Relaxed crystal structures

FeCo8 (I4/mmm), relaxed in r2SCAN:
{"group": "I4/mmm", "cell": {"a": 7.482, "c": 3.523}, "sites": [["Fe", "2a", 0, 0, 0], ["Co", "8h", 0.3308, 0.3308, 0], ["Co", "8i", 0.3369, 0, 0]]}
